Relaxed surfaces of Cs2AgNdBr6 (Fm-3m)

Miller indices refer to the conventional cell with roughly a = 11.6 Å. A slab's termination, or an adsorbate's site, needn't be the most stable one. Unless it was free, the lattice is the bulk crystal's, which may come from another functional.

A (111) slab (4 Ag, 24 Br, 8 Cs and 4 Nd atoms), relaxed in r2SCAN+rVV10 with the first 18 atoms held:
40
Lattice="8.0057 0 0 0 13.8664 0 0 0 29.4533" pbc="T T F"
Cs 0 0 13.092
Br 1.982 3.478 13.108
Br 6.023 3.478 13.108
Br 0 6.911 13.108
Cs 4.003 6.933 13.092
Br 2.021 10.411 13.108
Br 5.985 10.411 13.108
Br 4.003 13.844 13.108
Ag 0 4.622 14.727
Ag 4.003 11.555 14.727
Br 0 2.333 16.345
Br 1.982 5.767 16.345
Br 6.023 5.767 16.345
Br 4.003 9.266 16.345
Br 2.021 12.7 16.345
Br 5.985 12.7 16.345
Cs 4.003 2.311 16.361
Cs 0 9.244 16.361
Br 0 11.076 9.164
Ag 0 13.552 9.515
Br 2.044 1.252 9.605
Br 5.962 1.252 9.605
Br 4.003 4.702 9.884
Br 2.101 7.949 9.954
Br 5.905 7.949 9.954
Cs 0 4.756 10.094
Cs 4.003 11.199 10.103
Nd 4.003 2.38 11.412
Nd 0 9.15 11.376
Nd 0 13.797 18.041
Nd 4.003 7.027 18.078
Cs 0 4.979 19.35
Cs 4.003 11.422 19.359
Br 1.902 8.228 19.499
Br 6.104 8.228 19.499
Br 0 11.476 19.569
Br 1.959 1.059 19.849
Br 6.047 1.059 19.849
Ag 4.003 2.625 19.939
Br 4.003 5.102 20.29

A (111) slab (2 Ag, 12 Br, 4 Cs and 2 Nd atoms), relaxed in r2SCAN+rVV10 with the first 10 atoms held:
20
Lattice="8.0057 0 0 -4.0029 6.9332 0 0 0 27.8348" pbc="T T F"
Nd 4.003 2.311 11.458
Cs 0 0 13.092
Br -1.982 3.478 13.108
Br 1.982 3.478 13.108
Br 0 6.911 13.108
Ag 0 4.622 14.727
Br 0 2.333 16.345
Br -1.982 5.767 16.345
Br 1.982 5.767 16.345
Cs 4.003 2.311 16.361
Br 2.183 1.261 9.434
Br 5.822 1.261 9.434
Br 4.003 4.412 9.434
Ag 0 0 9.636
Cs 0 4.622 10.21
Nd 0 0 18.229
Cs 0 4.622 19.412
Br 2.121 1.225 19.536
Br 5.885 1.225 19.536
Br 4.003 4.484 19.536

A (110) slab (3 Ag, 18 Br, 6 Cs and 3 Nd atoms), relaxed in r2SCAN+rVV10 with the first 14 atoms held:
30
Lattice="8.0057 0 0 0 11.3218 0 0 0 28.4269" pbc="T T F"
Br 1.982 0 12.231
Br 6.023 0 12.231
Br 2.021 5.661 12.193
Br 5.985 5.661 12.193
Ag 0 0 14.213
Br 0 2.803 14.213
Cs 4.003 2.83 14.213
Nd 0 5.661 14.213
Br 0 8.518 14.213
Cs 4.003 8.491 14.213
Br 1.982 0 16.196
Br 6.023 0 16.196
Br 2.021 5.661 16.234
Br 5.985 5.661 16.234
Br 1.839 0 8.3
Br 6.167 0 8.3
Nd 4.003 0 10.032
Br 4.003 2.968 10.146
Br 4.003 8.354 10.146
Ag 4.003 5.661 10.311
Cs 0 2.484 10.38
Cs 0 8.837 10.38
Cs 0 2.484 18.047
Cs 0 8.837 18.047
Ag 4.003 5.661 18.116
Br 4.003 2.968 18.281
Br 4.003 8.354 18.281
Nd 4.003 0 18.395
Br 1.839 0 20.127
Br 6.167 0 20.127

A (100) slab (3 Ag, 18 Br, 6 Cs and 3 Nd atoms), relaxed in r2SCAN+rVV10:
30
Lattice="8.0057 0 0 0 8.0057 0 0 0 33.4169" pbc="T T F"
Br 0 0 8.082
Cs 4.003 0 8.713
Nd 0 0 10.901
Br 2.067 2.013 11.04
Br 5.939 2.013 11.04
Br 2.067 5.992 11.04
Br 5.939 5.992 11.04
Ag 4.003 4.003 11.129
Br 0 0 13.818
Cs 0 4.003 13.844
Cs 4.003 0 13.909
Br 4.003 4.003 13.874
Ag 0 0 16.708
Br 1.978 1.981 16.708
Br 6.028 1.981 16.708
Nd 4.003 4.003 16.708
Br 1.978 6.025 16.708
Br 6.028 6.025 16.708
Cs 4.003 0 19.508
Br 4.003 4.003 19.543
Br 0 0 19.599
Cs 0 4.003 19.573
Ag 4.003 4.003 22.288
Br 2.067 2.013 22.377
Br 5.939 2.013 22.377
Br 2.067 5.992 22.377
Br 5.939 5.992 22.377
Nd 0 0 22.516
Cs 4.003 0 24.704
Br 0 0 25.335

A (331) slab (4 Ag, 24 Br, 8 Cs and 4 Nd atoms), relaxed in r2SCAN+rVV10 with the first 19 atoms held:
40
Lattice="8.0057 0 0 4.0029 17.4481 0 0 0 28.1056" pbc="T T F"
Cs 4.003 8.265 12.105
Br 8.006 8.291 12.099
Br 5.985 16.993 12.123
Br 10.026 16.993 12.123
Nd 8.006 5.51 12.754
Br 8.006 2.729 13.41
Cs 4.003 2.755 13.403
Br 6.023 11.475 13.385
Br 9.988 11.475 13.385
Ag 0 0 14.053
Br 2.021 5.973 14.721
Br 5.985 5.973 14.721
Br 4.003 14.72 14.696
Cs 8.006 14.693 14.702
Nd 4.003 11.938 15.352
Br 1.982 0.455 15.982
Br 6.023 0.455 15.982
Br 4.003 9.157 16.007
Cs 8.006 9.183 16.001
Br 5.847 16.055 8.284
Br 10.164 16.055 8.284
Cs 8.006 1.689 9.697
Br 4.003 1.891 9.694
Nd 8.006 16.556 9.958
Br 8.006 13.542 10.818
Cs 4.003 14.241 10.781
Br 2.109 5.107 10.959
Br 5.897 5.107 10.959
Ag 8.006 10.973 11.517
Ag 4.003 6.508 16.453
Cs 8.006 3.409 17.041
Br 4.003 4.015 17.382
Br 6.001 12.145 17.45
Br 10.01 12.145 17.45
Nd 4.003 1.211 18.049
Ag 8.006 13.68 18.093
Cs 4.003 16.199 18.53
Br 8.006 15.924 19.197
Br 1.842 1.655 19.75
Br 6.163 1.655 19.75

A (221) slab (6 Ag, 36 Br, 12 Cs and 6 Nd atoms), relaxed in r2SCAN+rVV10 with the first 24 atoms held:
60
Lattice="8.0057 0 0 0 24.0172 0 0 0 29.6249" pbc="T T F"
Br 0 5.312 12.935
Cs 4.003 5.337 12.925
Cs 0 17.346 12.925
Br 4.003 17.371 12.916
Ag 0 2.669 13.869
Br 2.021 8.679 13.887
Br 5.985 8.679 13.887
Nd 4.003 14.677 13.869
Br 2.021 20.675 13.851
Br 5.985 20.675 13.851
Br 0 0.026 14.803
Cs 4.003 0 14.812
Cs 0 12.009 14.812
Br 4.003 11.983 14.821
Br 1.982 3.329 15.738
Br 6.023 3.329 15.738
Ag 4.003 9.34 15.756
Br 1.982 15.351 15.774
Br 6.023 15.351 15.774
Nd 0 21.349 15.756
Cs 0 6.671 16.699
Br 4.003 6.697 16.69
Br 0 18.655 16.708
Cs 4.003 18.68 16.699
Br 1.819 0.627 8.381
Br 6.187 0.627 8.381
Cs 0 3.877 9.495
Br 4.003 3.947 9.52
Nd 4.003 1.206 9.986
Br 2.105 7.253 10.153
Br 5.901 7.253 10.153
Br 4.003 22.227 10.893
Cs 0 22.992 10.969
Cs 4.003 10.426 11.232
Br 0 10.821 11.206
Nd 0 8.077 11.791
Ag 4.003 19.881 12.012
Br 1.889 14.116 12.131
Br 6.117 14.116 12.131
Br 2.092 1.695 12.243
Br 5.914 1.695 12.243
Ag 0 16.045 17.444
Nd 4.003 4.091 17.606
Br 1.909 9.878 17.773
Br 6.097 9.878 17.773
Br 1.927 21.776 17.9
Br 6.079 21.776 17.9
Cs 0 1.591 18.288
Cs 4.003 12.961 18.347
Ag 4.003 23.257 18.275
Br 0 13.641 18.597
Br 4.003 1.586 19.171
Br 1.962 4.693 19.6
Br 6.043 4.693 19.6
Nd 0 10.987 19.754
Ag 0 6.308 20.24
Cs 4.003 8.605 20.472
Br 2.192 11.706 21.31
Br 5.813 11.706 21.31
Br 0 8.515 21.401

A (210) slab (5 Ag, 30 Br, 10 Cs and 5 Nd atoms), relaxed in r2SCAN+rVV10 with the first 14 atoms held:
50
Lattice="11.3218 0 0 -5.6609 12.6582 0 0 0 29.0624" pbc="T T F"
Br 0 0.024 13.277
Cs -2.83 6.329 13.265
Cs 2.83 6.329 13.265
Br 0 12.634 13.253
Ag 0 2.532 14.531
Br 2.803 2.532 14.531
Nd 5.661 2.532 14.531
Br 8.518 2.532 14.531
Br 0 8.873 14.507
Br 5.661 8.849 14.555
Br 0 5.039 15.785
Br 5.661 5.087 15.809
Cs -2.83 11.392 15.797
Cs 2.83 11.392 15.797
Br -0.342 2.203 8.566
Br 2.745 4.455 8.599
Cs -2.517 9.094 8.757
Br 8.636 5.463 8.986
Br 5.958 11.278 9.44
Nd -0.02 4.812 9.48
Br -0.247 11.715 9.461
Ag 4.561 5.454 10.036
Br 0.441 7.507 10.438
Cs 8.34 0.863 10.74
Br 5.937 7.47 10.785
Cs 2.753 1.085 10.863
Ag 0.044 10.153 11.61
Br 5.668 3.682 11.849
Nd 5.655 10.112 11.994
Br 0.069 3.976 12.121
Br -2.769 10.013 12.238
Br 2.81 10.08 12.159
Br -2.892 7.709 16.825
Br -0.069 1.087 16.941
Br 2.851 7.641 16.904
Nd 0.006 7.61 17.068
Br 5.654 1.382 17.214
Ag 5.617 7.568 17.453
Cs 8.569 3.978 18.199
Cs 2.982 4.201 18.322
Br -0.276 10.252 18.278
Br 5.22 10.215 18.625
Ag 1.1 12.268 19.026
Nd 0.02 0.251 19.582
Br 5.908 6.006 19.602
Br -0.297 6.444 19.622
Br -2.975 12.258 20.076
Cs -3.144 8.627 20.305
Br 8.577 0.608 20.464
Br 0.342 2.86 20.496
